Relaxed structures from a DFT study of Al in place of Hf paired with a vacancy of O at the 180° domain wall on (010) in polar orthorhombic (Pca21) Hf0.5Zr0.5O2

They can include metastable forms and reference structures, such as a clean host or a free molecule. Learned potentials proposed many of the starting structures, and made any amorphous part.

The defect with the wall at one place (AlHf27O111Zr28, charge +1), relaxed in r2SCAN+rVV10:
167
Lattice="5.0629 5.2509 0 -5.0629 5.2509 0 0.001 0.0001 35.2089" pbc="T T T"
O -1.266 1.358 0.218
O -3.816 6.494 0.224
O 1.247 6.493 0.225
O -1.267 6.608 0.22
Hf 0.023 2.795 1.158
Zr -2.51 5.063 1.167
Zr 2.554 5.064 1.167
Hf 0.024 8.045 1.157
O 1.901 3.262 2.104
O -0.619 4.553 2.132
O 1.902 8.512 2.103
O -0.618 9.804 2.132
O -0.612 1.928 2.881
O -3.154 5.894 2.907
O 1.91 5.894 2.908
O -0.611 7.179 2.881
Hf 0.04 0.172 3.856
Hf 0.04 5.422 3.856
Zr -2.49 7.702 3.852
Zr 2.572 7.702 3.852
O -1.22 3.866 4.813
O -3.765 4.009 4.81
O 1.297 4.009 4.81
O -1.22 9.117 4.813
O 1.299 1.385 5.235
O -1.216 6.492 5.233
O 3.846 6.492 5.233
O 1.299 6.636 5.235
Hf 0.041 2.804 6.178
Zr -2.491 5.084 6.186
Zr 2.572 5.084 6.187
Hf 0.041 8.055 6.178
O -3.156 3.283 7.139
O 1.906 3.283 7.139
O -0.61 4.565 7.163
O -0.61 9.816 7.163
O -0.617 1.947 7.913
O -3.155 5.904 7.942
O 1.908 5.904 7.942
O -0.617 7.197 7.913
Hf 0.027 0.193 8.876
Hf 0.027 5.444 8.876
Zr -2.506 7.713 8.872
Zr 2.558 7.714 8.872
O 1.254 3.9 9.826
O -1.263 4.014 9.824
O 3.799 4.013 9.825
O 1.253 9.152 9.824
O 1.28 1.392 10.27
O -1.234 6.524 10.274
O 3.829 6.521 10.274
O 1.281 6.643 10.267
Hf -0.016 2.822 11.184
Zr -2.544 5.097 11.191
Zr 2.518 5.097 11.187
Hf -0.012 8.076 11.18
O -1.888 3.298 12.157
O 3.188 3.308 12.168
O 0.64 4.571 12.191
O 0.638 9.825 12.193
O 0.603 1.958 12.93
O -1.909 5.928 12.949
O 0.613 7.209 12.921
O 3.149 5.922 12.955
Hf -0.064 0.19 13.881
Hf -0.051 5.453 13.876
Zr -2.586 7.739 13.871
Zr 2.474 7.732 13.872
O 1.225 3.885 14.887
O -1.301 4.051 14.862
O 3.751 4.061 14.921
O 1.208 9.125 14.887
O 1.192 1.24 15.259
O -1.33 1.436 15.29
O 1.195 6.49 15.269
O -1.322 6.707 15.271
Hf -0.04 2.815 16.195
Zr -2.576 5.127 16.205
Hf -0.034 8.069 16.234
Zr 2.479 5.138 16.252
O -1.788 3.38 17.243
O -4.316 4.509 17.33
O 0.72 4.493 17.3
O -1.734 8.68 17.378
O 0.606 1.872 17.883
O -1.856 5.997 17.883
O 0.693 7.163 17.89
O 3.158 5.958 18.014
Zr 2.348 2.484 18.866
Hf -0.119 5.438 18.886
Hf 4.914 5.356 18.931
Zr 2.462 7.834 18.875
O 1.197 3.863 19.994
O -1.351 4.223 20.032
O 1.209 9.054 20.027
O -3.906 6.357 20.132
O 1.149 6.455 20.218
O -1.367 6.867 20.203
O -1.345 1.647 20.288
O 3.81 4.204 20.451
Hf 0.026 2.811 21.306
Hf 0.068 7.921 21.297
Zr -2.67 5.282 21.41
Zr 2.482 5.443 21.419
O 1.376 1.736 22.433
O 0.817 9.586 22.539
O -1.395 3.698 22.561
O 1.262 4.281 22.613
O 1.327 6.946 22.638
O -1.224 6.475 22.716
O 3.803 6.11 22.896
Hf -0.036 5.266 23.916
Al -0.056 10.42 23.913
Zr -2.668 7.631 24.038
Zr 2.647 7.707 24.02
O 3.814 4.022 24.728
O -3.933 6.175 24.924
O 1.207 3.619 25.107
O -1.273 4.092 25.052
O 1.315 8.821 25.095
O 1.168 6.276 25.19
O -1.403 6.608 25.328
O 3.688 6.667 25.455
Zr 2.513 5.042 26.323
Zr -2.692 5.068 26.343
Hf -0.058 7.929 26.312
Hf -0.143 2.779 26.439
O -1.845 8.535 27.243
O 0.579 9.735 27.296
O -1.87 3.349 27.389
O 0.699 4.493 27.377
O 0.767 1.78 27.901
O -1.828 5.921 28.004
O 3.217 5.917 28.028
O 0.703 7.099 27.965
Hf -0.046 0.115 29.026
Hf -0.044 5.379 29.03
Zr -2.55 7.681 28.999
Zr 2.482 7.669 29.055
O 1.206 3.8 29.981
O -1.31 4.003 30
O 3.748 3.99 29.966
O 1.198 9.069 29.974
O -3.845 6.456 30.346
O -1.292 1.357 30.387
O 1.21 6.448 30.383
O -1.303 6.628 30.378
Hf -0.045 2.772 31.363
Zr 2.482 5.046 31.374
Zr -2.584 5.065 31.372
Hf -0.052 8.021 31.369
O -1.913 3.252 32.303
O 0.615 4.533 32.331
O -1.904 8.503 32.305
O 0.605 9.792 32.319
O 0.641 1.903 33.063
O -1.887 5.882 33.093
O 3.17 5.879 33.095
O 0.631 7.16 33.07
Hf -0.018 0.161 34.06
Hf -0.016 5.411 34.062
Zr -2.546 7.682 34.061
Zr 2.516 7.684 34.056
O -1.24 3.867 34.983
O -3.786 3.986 34.981
O 1.278 3.984 34.984
O -1.24 9.117 34.984

The defect with the wall at one place (AlHf27O111Zr28, charge +1), relaxed in r2SCAN+rVV10:
167
Lattice="5.0629 5.2509 0 -5.0629 5.2509 0 0.001 0.0001 35.2089" pbc="T T T"
O -1.202 1.406 0.22
O -3.751 6.536 0.229
O 1.312 6.536 0.227
O -1.201 6.658 0.222
Hf 0.092 2.84 1.133
Zr -2.44 5.112 1.145
Zr 2.624 5.113 1.142
Hf 0.095 8.092 1.137
O -3.096 3.318 2.113
O 1.959 3.323 2.118
O -0.553 4.595 2.143
O -0.557 9.842 2.148
O -0.526 1.98 2.878
O -3.065 5.947 2.909
O 1.993 5.948 2.906
O -0.526 7.228 2.883
Hf 0.138 0.221 3.837
Zr -2.39 2.506 3.83
Hf 0.144 5.471 3.829
Zr -2.394 7.76 3.826
O -1.126 3.912 4.835
O -3.677 4.073 4.829
O 1.402 4.085 4.85
O -1.134 9.155 4.843
O -1.112 1.266 5.216
O 1.412 1.471 5.238
O -1.103 6.531 5.227
O 1.41 6.713 5.241
Hf 0.138 2.867 6.181
Zr -2.379 5.157 6.169
Zr 2.66 5.156 6.187
Hf 0.12 8.085 6.162
O -3.177 3.417 7.191
O -0.581 4.597 7.242
O -0.621 9.785 7.24
O 1.894 3.412 7.298
O -0.581 1.948 7.81
O -3.069 6.027 7.892
O 1.972 5.98 7.933
O -0.518 7.208 7.922
Zr -2.411 2.557 8.811
Hf -4.833 5.464 8.783
Hf 0.213 5.45 8.938
Zr -2.291 7.798 8.897
O -1.116 3.875 9.836
O -3.64 4.196 9.94
O -1.088 9.146 10.014
O -1.047 1.256 10.057
O 1.451 6.852 10.241
O 1.466 1.575 10.264
O 1.43 4.181 10.294
O -1.077 6.445 10.256
Hf -0.009 2.78 11.107
Zr -2.439 5.208 11.334
Zr 2.911 5.39 11.338
Hf 0.117 8.062 11.323
O -3.266 3.458 12.318
O -0.679 4.378 12.317
O -1.105 1.778 12.471
O -0.754 9.677 12.551
O 1.649 5.927 12.825
O -0.904 6.982 12.805
O -3.563 6.173 12.868
Al -4.868 5.284 13.936
Hf 0.066 5.303 13.938
Zr 2.599 7.64 13.893
Zr -2.407 7.538 14.14
O 1.356 3.894 14.724
O -1.201 3.683 14.926
O -3.813 4.045 14.856
O 4.011 6.243 14.984
O -1.228 8.851 15.097
O -1.152 6.314 15.283
O 1.391 6.565 15.28
O -3.66 6.545 15.415
Hf 0.102 2.698 16.275
Zr -2.486 4.977 16.323
Zr 2.727 5.025 16.256
Hf 0.132 7.952 16.312
O 1.89 3.27 17.219
O 1.931 8.474 17.234
O -0.593 4.454 17.252
O -0.568 9.723 17.297
O -0.668 1.788 17.873
O -3.142 5.863 18.018
O 1.91 5.864 17.952
O -0.63 7.085 17.95
Hf 0.091 0.103 19.002
Hf 0.088 5.345 18.955
Zr 2.613 7.629 18.984
Zr -2.449 7.662 18.962
O -1.158 3.787 19.912
O -3.706 3.957 19.919
O 1.359 3.969 19.921
O -1.162 9.047 19.931
O -1.17 6.429 20.321
O 3.892 6.437 20.316
O -3.722 6.599 20.336
O 1.344 6.579 20.328
Hf 0.096 2.759 21.31
Zr -2.432 5.035 21.315
Zr 2.624 5.029 21.324
Hf 0.094 7.995 21.307
O -3.103 3.229 22.244
O 1.955 3.236 22.253
O -0.559 4.522 22.269
O -0.556 9.769 22.268
O -0.582 1.891 23.012
O -3.115 5.864 23.04
O 1.945 5.864 23.044
O -0.581 7.144 23.017
Hf 0.073 0.147 24.004
Hf 0.072 5.399 24.008
Zr -2.46 7.67 24.008
Zr 2.603 7.672 24.004
O 1.298 3.855 24.933
O -1.22 3.974 24.93
O 1.299 9.107 24.931
O -1.22 9.225 24.929
O -1.189 1.234 25.38
O -1.19 6.485 25.383
O -3.74 6.598 25.373
O 1.323 6.599 25.374
Hf 0.035 2.786 26.314
Zr -2.494 5.056 26.326
Zr 2.569 5.057 26.326
Hf 0.036 8.038 26.314
O -1.839 3.257 27.262
O -4.383 4.547 27.29
O 0.679 4.547 27.29
O -1.838 8.509 27.262
O 0.678 1.925 28.038
O 0.677 7.177 28.039
O -1.846 5.891 28.066
O 3.218 5.891 28.065
Hf 0.026 0.171 29.014
Hf 0.026 5.422 29.014
Zr -2.506 7.701 29.012
Zr 2.556 7.701 29.012
O 1.289 3.868 29.973
O -1.23 4.011 29.97
O 3.833 4.011 29.97
O 1.289 9.119 29.973
O -1.23 1.388 30.394
O -3.779 6.494 30.392
O 1.284 6.494 30.392
O -1.23 6.639 30.394
Hf 0.029 2.808 31.337
Zr -2.501 5.089 31.348
Zr 2.561 5.089 31.348
Hf 0.029 8.059 31.337
O -1.833 3.29 32.301
O -4.381 4.57 32.324
O 0.682 4.571 32.324
O -1.832 8.541 32.301
O 0.695 1.955 33.073
O -1.832 5.913 33.103
O 3.231 5.913 33.102
O 0.694 7.206 33.073
Hf 0.05 0.205 34.036
Hf 0.05 5.456 34.037
Zr -2.48 7.724 34.036
Zr 2.582 7.724 34.035
O -1.176 3.914 34.987
O -3.721 4.027 34.986
O 1.343 4.027 34.985
O -1.175 9.165 34.989

The defect with the wall at one place (AlHf27O111Zr28, charge +1), relaxed in r2SCAN+rVV10:
167
Lattice="5.0629 5.2509 0 -5.0629 5.2509 0 0.001 0.0001 35.2089" pbc="T T T"
O -1.277 1.376 0.221
O -3.826 6.508 0.226
O 1.237 6.508 0.226
O -1.277 6.627 0.22
Hf 0.011 2.808 1.145
Hf 0.011 8.059 1.145
Zr -2.521 5.081 1.152
Zr 2.542 5.081 1.153
O 1.882 3.281 2.111
O -0.639 4.562 2.139
O 1.882 8.532 2.112
O -0.638 9.814 2.14
O -0.627 1.946 2.888
O -3.169 5.905 2.914
O 1.894 5.905 2.914
O -0.628 7.197 2.887
Hf 0.022 0.186 3.846
Hf 0.021 5.437 3.846
Zr -2.51 7.714 3.84
Zr 2.554 7.714 3.84
O -1.249 3.879 4.825
O -3.794 4.022 4.824
O 1.268 4.021 4.821
O -1.248 9.13 4.825
O 1.281 1.401 5.245
O -1.234 6.501 5.242
O 3.829 6.5 5.243
O 1.281 6.653 5.243
Hf 0.011 2.813 6.174
Zr -2.518 5.099 6.182
Zr 2.542 5.098 6.178
Hf 0.013 8.064 6.172
O 1.869 3.298 7.153
O -0.644 4.571 7.178
O 1.868 8.552 7.158
O -0.653 9.815 7.186
O -0.651 1.957 7.929
O -0.651 7.209 7.925
O -3.192 5.913 7.956
O 1.875 5.913 7.951
Hf -0.014 0.201 8.876
Hf -0.005 5.456 8.877
Zr -2.538 7.724 8.864
Zr 2.522 7.723 8.87
O 1.223 3.909 9.845
O -1.297 4.02 9.836
O 1.213 9.166 9.849
O 3.754 4.022 9.864
O 1.246 1.403 10.282
O -1.271 6.537 10.292
O 3.792 6.528 10.299
O 1.247 6.655 10.278
Hf -0.047 2.825 11.18
Zr -2.592 5.116 11.179
Zr 2.473 5.111 11.203
Hf -0.055 8.088 11.196
O -1.89 3.327 12.171
O 0.598 4.561 12.206
O 0.617 9.82 12.25
O 3.177 3.348 12.267
O -1.981 5.948 12.95
O 0.578 7.2 12.904
O 0.545 1.929 12.95
O 3.089 5.913 12.999
Hf -0.172 5.441 13.849
Zr 2.428 7.793 13.84
Hf -0.149 0.195 13.92
Zr 2.376 2.495 13.911
O 1.111 3.882 14.896
O 1.138 9.111 14.915
O -1.402 4.134 14.95
O -1.405 1.532 15.245
O 3.666 4.081 15.236
O 1.099 6.524 15.186
O 1.111 1.212 15.305
O -1.398 6.773 15.282
Zr 2.308 5.297 16.216
Hf 0.023 8.012 16.226
Hf -0.086 2.776 16.306
Zr -2.674 5.14 16.349
O -1.82 3.409 17.301
O 0.876 4.324 17.375
O 0.577 9.676 17.392
O -1.686 6.212 17.82
O 0.874 6.994 17.78
O 3.265 5.855 17.85
O 0.658 1.722 17.976
Al 4.77 5.397 18.725
Hf 0.048 5.403 18.982
Zr 2.576 7.69 18.989
Zr -2.669 7.57 19.14
O -1.209 9.22 19.686
O 1.258 3.842 19.941
O -1.224 4.005 19.883
O 1.348 8.979 19.989
O -1.146 1.288 20.183
O 1.312 6.418 20.262
O -1.204 6.561 20.298
O -3.717 6.539 20.465
Zr 2.623 5.041 21.249
Hf 0.01 2.763 21.324
Zr -2.535 5.01 21.3
Hf 0.034 8.023 21.26
O -1.821 3.23 22.236
O -1.83 8.501 22.158
O 0.726 4.511 22.273
O 0.669 9.766 22.273
O 0.704 7.131 22.942
O 0.676 1.903 23.018
O -1.838 5.884 22.997
O 3.258 5.894 22.96
Hf 0.015 0.143 23.994
Hf 0.013 5.387 23.965
Zr -2.522 7.685 23.962
Zr 2.538 7.672 23.985
O 1.263 3.826 24.942
O -1.256 3.992 24.926
O 3.799 3.992 24.912
O 1.261 9.075 24.935
O -1.252 1.359 25.338
O -3.786 6.461 25.343
O 1.266 6.451 25.321
O -1.249 6.626 25.328
Hf 0.005 2.774 26.311
Zr -2.522 5.061 26.32
Zr 2.531 5.055 26.323
Hf 0 8.023 26.311
O -1.839 3.268 27.275
O 0.678 4.522 27.304
O -1.837 8.521 27.275
O 0.677 9.776 27.299
O 0.679 1.895 28.008
O -1.84 5.904 28.031
O 3.219 5.9 28.033
O 0.683 7.142 28
Hf -0.008 0.153 29.009
Hf -0.007 5.405 29.013
Zr -2.541 7.696 29.007
Zr 2.524 7.695 29.006
O 1.242 3.845 29.973
O -1.275 4.007 29.969
O 3.787 4.006 29.969
O 1.242 9.095 29.971
O -1.274 1.377 30.381
O -3.821 6.475 30.38
O 1.241 6.475 30.379
O -1.274 6.629 30.38
Hf -0.022 2.79 31.342
Hf -0.022 8.042 31.341
Zr -2.553 5.071 31.35
Zr 2.511 5.072 31.35
O -1.889 3.268 32.298
O 0.628 4.552 32.323
O -1.889 8.519 32.298
O 0.628 9.803 32.323
O 0.634 1.928 33.069
O -1.891 5.894 33.097
O 3.172 5.894 33.097
O 0.634 7.179 33.068
Hf -0.019 0.177 34.042
Hf -0.019 5.428 34.042
Zr -2.549 7.701 34.037
Zr 2.513 7.7 34.038
O -1.25 3.886 34.986
O -3.796 3.997 34.987
O 1.267 3.997 34.987
O -1.25 9.137 34.986

The defect with the wall at one place (AlHf27O111Zr28, charge +1), relaxed in r2SCAN+rVV10:
167
Lattice="5.0629 5.2509 0 -5.0629 5.2509 0 0.001 0.0001 35.2089" pbc="T T T"
O -1.283 1.379 0.22
O -3.831 6.511 0.226
O 1.232 6.511 0.226
O -1.283 6.63 0.22
Hf 0.006 2.811 1.143
Hf 0.006 8.062 1.143
Zr -2.526 5.084 1.151
Zr 2.536 5.084 1.151
O 1.875 3.285 2.113
O -0.646 4.564 2.141
O 1.874 8.537 2.113
O -0.646 9.815 2.141
O -0.633 1.948 2.885
O -3.174 5.909 2.912
O 1.889 5.909 2.912
O -0.632 7.199 2.885
Hf 0.021 0.189 3.843
Hf 0.02 5.44 3.843
Zr -2.511 7.719 3.837
Zr 2.552 7.719 3.837
O -1.251 3.878 4.829
O -3.796 4.031 4.83
O 1.266 4.03 4.827
O -1.25 9.131 4.83
O 1.279 1.413 5.239
O -1.235 6.499 5.237
O 3.828 6.497 5.239
O 1.28 6.665 5.239
Hf 0.006 2.813 6.174
Zr -2.523 5.107 6.182
Zr 2.537 5.107 6.179
Hf 0.008 8.066 6.172
O 1.835 3.322 7.178
O -0.678 4.559 7.199
O 4.373 4.55 7.211
O 1.835 8.575 7.183
O -0.673 1.947 7.908
O -3.21 5.942 7.931
O 1.853 5.938 7.931
O -0.669 7.198 7.906
Hf 0.006 0.199 8.871
Hf 0.01 5.449 8.87
Zr -2.513 7.741 8.862
Zr 2.537 7.734 8.87
O -1.267 3.891 9.867
O -3.815 4.056 9.876
O 1.258 4.052 9.871
O -1.255 9.135 9.906
O 1.282 1.431 10.271
O -1.236 6.506 10.276
O 3.829 6.497 10.287
O 1.272 6.683 10.279
Hf 0.014 2.826 11.191
Zr -2.535 5.129 11.201
Zr 2.526 5.112 11.233
Hf -0.005 8.067 11.219
O 1.835 3.317 12.218
O -0.711 4.56 12.231
O 1.828 8.594 12.194
O 4.329 4.526 12.353
O -0.642 1.959 12.932
O -3.226 5.949 13
O 1.848 5.951 12.966
O -0.696 7.215 12.961
Zr 2.588 7.784 13.847
Hf 0.029 0.226 13.936
Hf -0.04 5.446 13.893
Zr -2.532 7.751 13.94
O 1.183 3.941 14.858
O -1.311 4.03 14.915
O 1.205 9.192 14.889
O 1.281 6.717 15.217
O 3.67 3.912 15.292
O -1.221 6.521 15.338
O 3.818 6.535 15.263
O 1.288 1.424 15.357
Zr 2.363 5.269 16.184
Hf 0.104 8.049 16.246
Hf -0.038 2.783 16.309
Zr -2.575 5.119 16.313
O -1.879 3.322 17.231
O 0.799 4.387 17.317
O 0.581 9.736 17.363
O 3.181 5.793 17.894
O -1.767 6.142 17.886
O 0.781 7.048 17.866
O 0.576 1.772 18.028
Al 4.748 5.406 18.718
Hf 0.049 5.408 19.003
Zr 2.57 7.686 18.998
Zr -2.666 7.557 19.163
O -1.202 9.2 19.696
O 1.26 3.857 19.923
O -1.228 3.987 19.868
O 1.35 8.988 19.989
O -1.146 1.274 20.19
O 1.319 6.43 20.291
O -1.199 6.548 20.325
O -3.708 6.554 20.497
Hf 0.008 2.765 21.323
Zr -2.534 5.003 21.304
Zr 2.628 5.038 21.25
Hf 0.037 8.026 21.262
O -1.827 3.224 22.233
O -1.836 8.497 22.162
O 0.714 4.512 22.266
O 0.666 9.768 22.276
O 0.661 1.909 23.027
O -1.85 5.877 23.007
O 3.248 5.89 22.967
O 0.694 7.134 22.955
Hf 0.011 0.144 23.997
Hf 0.009 5.388 23.966
Zr -2.526 7.683 23.965
Zr 2.533 7.67 23.988
O 1.26 3.828 24.941
O -1.259 3.989 24.927
O 3.796 3.991 24.915
O 1.258 9.076 24.938
O -1.257 1.358 25.342
O -3.79 6.462 25.348
O 1.262 6.452 25.326
O -1.252 6.624 25.332
Hf 0.002 2.774 26.311
Zr -2.525 5.06 26.321
Zr 2.528 5.054 26.324
Hf -0.004 8.023 26.312
O -1.843 3.268 27.277
O 0.673 4.522 27.306
O -1.842 8.52 27.276
O 0.672 9.776 27.301
O 0.673 1.897 28.011
O -1.846 5.903 28.033
O 3.213 5.9 28.036
O 0.677 7.143 28.003
Hf -0.012 0.154 29.009
Hf -0.012 5.406 29.013
Zr -2.546 7.696 29.008
Zr 2.519 7.695 29.006
O 1.238 3.846 29.974
O -1.279 4.007 29.97
O 3.783 4.006 29.97
O 1.238 9.096 29.972
O -1.279 1.378 30.383
O -3.826 6.476 30.381
O 1.236 6.476 30.381
O -1.279 6.629 30.382
Hf -0.027 2.792 31.341
Zr -2.558 5.072 31.35
Zr 2.506 5.073 31.35
Hf -0.027 8.043 31.34
O -1.894 3.269 32.299
O 0.623 4.553 32.324
O -1.893 8.521 32.299
O 0.623 9.804 32.323
O 0.628 1.93 33.069
O -1.897 5.896 33.097
O 3.166 5.896 33.098
O 0.629 7.181 33.069
Hf -0.024 0.18 34.041
Hf -0.024 5.431 34.04
Zr -2.555 7.703 34.036
Zr 2.508 7.703 34.037
O -1.255 3.889 34.986
O -3.801 4 34.987
O 1.262 4 34.987
O -1.255 9.14 34.986

The defect with the wall at one place (AlHf27O111Zr28, charge +1), relaxed in r2SCAN+rVV10:
167
Lattice="5.0629 5.2509 0 -5.0629 5.2509 0 0.001 0.0001 35.2089" pbc="T T T"
O -1.214 1.362 0.227
O -3.76 6.496 0.229
O 1.302 6.496 0.229
O -1.214 6.613 0.227
Hf 0.079 2.792 1.16
Zr -2.453 5.063 1.164
Zr 2.61 5.062 1.164
Hf 0.079 8.043 1.16
O -3.107 3.259 2.117
O 1.956 3.259 2.117
O -0.567 4.543 2.146
O -0.567 9.794 2.146
O -0.549 1.917 2.89
O -3.093 5.885 2.914
O 1.97 5.885 2.914
O -0.549 7.168 2.89
Hf 0.109 0.157 3.86
Hf 0.11 5.408 3.86
Zr -2.422 7.69 3.851
Zr 2.641 7.69 3.851
O -1.151 3.842 4.834
O -3.698 3.997 4.832
O 1.365 3.997 4.832
O -1.151 9.093 4.835
O -1.144 1.214 5.242
O -1.144 6.464 5.242
O -3.69 6.626 5.244
O 1.373 6.626 5.244
Hf 0.108 2.775 6.19
Zr -2.422 5.064 6.194
Zr 2.641 5.065 6.196
Hf 0.108 8.027 6.191
O -3.116 3.274 7.183
O 1.947 3.275 7.182
O -0.575 4.515 7.21
O -0.574 9.766 7.21
O -0.557 1.897 7.913
O -3.102 5.895 7.936
O 1.963 5.893 7.938
O -0.559 7.145 7.91
Hf 0.127 0.147 8.889
Hf 0.125 5.396 8.889
Zr -2.407 7.682 8.878
Zr 2.659 7.69 8.882
O -1.136 3.832 9.889
O -3.682 4.002 9.879
O 1.381 3.992 9.88
O -1.136 9.08 9.883
O -1.119 1.199 10.283
O -1.12 6.451 10.278
O -3.664 6.624 10.29
O 1.397 6.621 10.282
Hf 0.13 2.768 11.231
Zr 2.662 5.049 11.215
Zr -2.4 5.064 11.238
Hf 0.128 8.015 11.22
O -3.094 3.269 12.211
O 1.97 3.268 12.239
O -0.554 4.51 12.259
O -0.566 9.751 12.264
O -0.538 7.15 12.946
O -0.528 1.886 12.954
O -3.082 5.892 13.009
O 1.98 5.884 12.971
Hf -4.925 5.38 13.924
Hf 0.172 5.398 13.918
Zr 2.655 7.646 13.893
Zr -2.386 7.681 13.94
O -1.133 3.81 14.901
O -3.664 3.95 14.878
O 1.396 3.981 14.936
O -1.113 9.064 14.981
O -1.118 1.171 15.284
O -1.088 6.432 15.28
O -3.639 6.546 15.424
O 1.415 6.641 15.355
Zr -2.314 4.967 16.129
Hf 0.114 2.714 16.308
Zr 2.675 5.072 16.306
Hf 0.13 8.06 16.326
O 1.936 3.178 17.262
O -3.143 3.43 17.314
O -0.581 4.468 17.267
O -0.574 9.779 17.401
O -0.676 1.809 17.929
O -0.74 7.043 17.913
O 1.859 5.892 18
Al -0.254 0.276 18.954
Hf 0.025 5.411 18.997
Zr 2.559 7.661 19.008
Zr -2.402 7.837 19.02
O -3.682 6.221 19.545
O -1.289 4.054 19.885
O 3.849 4.112 19.898
O 1.237 3.78 19.968
O 1.304 8.93 20.015
O -1.165 1.299 20.338
O 1.278 6.495 20.354
O -1.261 6.577 20.358
Zr -2.652 5.098 21.209
Hf -0.111 2.876 21.347
Zr 2.559 5.085 21.335
Hf 0.015 8.022 21.32
O -1.85 8.548 22.227
O -1.868 3.334 22.252
O 0.674 4.555 22.299
O 0.639 9.812 22.253
O 0.765 1.843 22.813
O -1.844 5.912 22.969
O 3.236 5.957 23.01
O 0.688 7.177 23.009
Hf -0.008 0.159 23.991
Hf -0.03 5.423 23.995
Zr -2.525 7.688 23.959
Zr 2.512 7.718 24.02
O 1.233 3.833 24.924
O -1.285 4.025 24.949
O 3.787 4.021 24.925
O 1.232 9.108 24.946
O -1.256 1.398 25.341
O -3.816 6.483 25.295
O -1.27 6.647 25.343
O 1.254 6.479 25.352
Hf -0.003 2.798 26.329
Zr -2.549 5.09 26.343
Zr 2.523 5.074 26.331
Hf -0.013 8.042 26.335
O -1.846 3.293 27.284
O 0.681 4.54 27.308
O -1.845 8.537 27.282
O 0.672 9.794 27.307
O 0.702 1.9 27.998
O -1.826 5.917 28.038
O 3.232 5.918 28.03
O 0.684 7.162 28.017
Hf 0.005 0.166 29.029
Hf 0.01 5.415 29.03
Zr -2.522 7.705 29.025
Zr 2.538 7.706 29.02
O 1.26 3.849 29.976
O -1.255 4.014 29.976
O 3.807 4.013 29.975
O 1.26 9.103 29.976
O -1.249 1.385 30.383
O -3.796 6.481 30.382
O 1.269 6.479 30.386
O -1.249 6.634 30.388
Hf 0.007 2.792 31.36
Zr -2.525 5.074 31.366
Zr 2.538 5.074 31.367
Hf 0.008 8.042 31.36
O -1.854 3.267 32.304
O 0.667 4.549 32.33
O -1.854 8.518 32.304
O 0.666 9.801 32.329
O 0.683 1.922 33.072
O -1.839 5.889 33.102
O 3.225 5.89 33.101
O 0.683 7.173 33.073
Hf 0.038 0.17 34.06
Hf 0.037 5.421 34.06
Zr -2.493 7.691 34.053
Zr 2.57 7.691 34.053
O -1.185 3.871 34.989
O -3.733 3.987 34.993
O 1.33 3.987 34.993
O -1.185 9.122 34.989
